Relaxed crystal structures

MgSbS2Br (C2/m), relaxed in rev-vdW-DF2:
{"group": "C2/m", "cell": {"a": 12.623, "b": 3.86, "c": 9.576, "beta": 91.3}, "sites": [["Mg", "2a", 0, 0, 0], ["Mg", "2c", 0, 0, 0.5], ["Sb", "4i", 0.2902, 0, 0.1924], ["S", "4i", 0.0739, 0, 0.7563], ["S", "4i", 0.3606, 0, 0.9492], ["Br", "4i", 0.366, 0, 0.5684]]}

CaMg2Sb2 (P-3m1), relaxed in rev-vdW-DF2:
{"group": "P-3m1", "cell": {"a": 4.657, "c": 7.508}, "sites": [["Ca", "1a", 0, 0, 0], ["Mg", "2d", "1/3", "2/3", 0.6315], ["Sb", "2d", "1/3", "2/3", 0.2424]]}

Li2MgCdSb2 (I-42d), relaxed in rev-vdW-DF2:
{"group": "I-42d", "cell": {"a": 6.656, "c": 13.316}, "sites": [["Mg", "4a", 0, 0, 0], ["Cd", "4b", 0, 0, 0.5], ["Sb", "8d", 0.2428, 0.25, 0.125], ["Li", "8c", 0, 0, 0.2568]]}

Li2MgZnSb2 (I-42d), relaxed in optB86b-vdW:
{"group": "I-42d", "cell": {"a": 6.501, "c": 12.987}, "sites": [["Mg", "4a", 0, 0, 0], ["Zn", "4b", 0, 0, 0.5], ["Sb", "8d", 0.2623, 0.25, 0.125], ["Li", "8c", 0, 0, 0.2504]]}

Li3MgCd2Sb3 (Imm2), relaxed in optB86b-vdW:
{"group": "Imm2", "cell": {"a": 14.139, "b": 4.709, "c": 6.643}, "sites": [["Mg", "2a", 0, 0, 0], ["Cd", "4c", 0.3343, 0, -0.0001], ["Sb", "2b", 0, 0.5, 0.2428], ["Sb", "4c", 0.1646, 0, 0.7535], ["Li", "2a", 0, 0, 0.4934], ["Li", "4c", 0.3273, 0, 0.5035]]}

Li2MgHgSb2 (I-42d), relaxed in optB86b-vdW:
{"group": "I-42d", "cell": {"a": 6.66, "c": 13.332}, "sites": [["Mg", "4a", 0, 0, 0], ["Hg", "4b", 0, 0, 0.5], ["Sb", "8d", 0.2384, 0.25, 0.125], ["Li", "8c", 0, 0, 0.2621]]}

Li2MgZnSb2 (I-42d), relaxed in rev-vdW-DF2:
{"group": "I-42d", "cell": {"a": 6.51, "c": 13.002}, "sites": [["Mg", "4a", 0, 0, 0], ["Zn", "4b", 0, 0, 0.5], ["Sb", "8d", 0.262, 0.25, 0.125], ["Li", "8c", 0, 0, 0.2506]]}

Li3MgZn2Sb3 (Imm2), relaxed in rev-vdW-DF2:
{"group": "Imm2", "cell": {"a": 13.709, "b": 4.569, "c": 6.45}, "sites": [["Mg", "2a", 0, 0, 0], ["Zn", "4c", 0.3318, 0, -0.0019], ["Sb", "2b", 0, 0.5, 0.261], ["Sb", "4c", 0.1702, 0, 0.743], ["Li", "2a", 0, 0, 0.5006], ["Li", "4c", 0.3319, 0, 0.4963]]}
